Crystal record: CaMg3As2N6 (P1)

This crystal was derived from Mg2AsN3 (Cmc21; itself a constructed crystal) by replacing 25% of the Mg by Ca in an ordered pattern.

We optimised the atoms and lattice with plane-wave r2SCAN. We then ran the hybrid HSE06 on the result. For comparison we relaxed it with PBEsol.

Computing times, on virtual CPUs of a shared AMD EPYC server
Method | k-points | One run
r2SCAN | 5×5×5 | 1.9 min on 1 CPU
PBEsol | 5×5×5 | 74 s on 1 CPU
r2SCAN+D4 | 5×5×5 | 63 s on 1 CPU
HSE06 | 3×3×3 | 49 s on 1 CPU
One run is the wall time to compute the 12-atom cell from scratch, at fixed geometry with those k-points, plus any analysis of its bands, orbitals and charges, which differs between methods.

The crystal is triclinic, P1 (No. 1), with a = 5.076 Å, b = 5.883 Å, c = 5.891 Å, α = 119.9°, β = 90.2°, γ = 90.0°. Its sites are N (0.142, 0.406, 0.359), (0.640, 0.630, 0.628), (0.547, 0.042, 0.338), (0.092, 0.967, 0.702), (0.595, 0.338, 0.043), (0.095, 0.620, 0.928); Ca (0.029, 0.999, 0.330); Mg (0.503, 0.005, 0.683), (0.999, 0.328, 0.998), (0.504, 0.658, 0.991); As (0.499, 0.342, 0.333), (0.006, 0.664, 0.666). Ca has 5 N at 2.32 to 2.64 Å; Mg has 4 N at 2.02 to 2.18 Å; As has 4 N at 1.74 to 1.87 Å.

Property | r2SCAN | HSE06 | PBEsol
Band gap (eV) | 3.10 | 3.91 | 2.50
Formation energy (eV/atom) | −0.673 | n/a | −0.595
Volume per atom (Å³) | 12.71 | n/a | 12.72
Mean static permittivity | 9.3 | n/a | 9.9
Bulk modulus (GPa) | n/a | n/a | 127
Harmonic-mean electron mass (m_e) | 0.299 | n/a | 0.283

In r2SCAN the gap is indirect; the valence edge is mainly N p; the conduction edge is mainly N s and Mg s.

At 0 K, r2SCAN finds no imaginary vibration at the zone centre. Its r2SCAN energy of mixing from Mg2AsN3 and Ca2AsN3 in the Cmc21 structure is +16 meV/atom.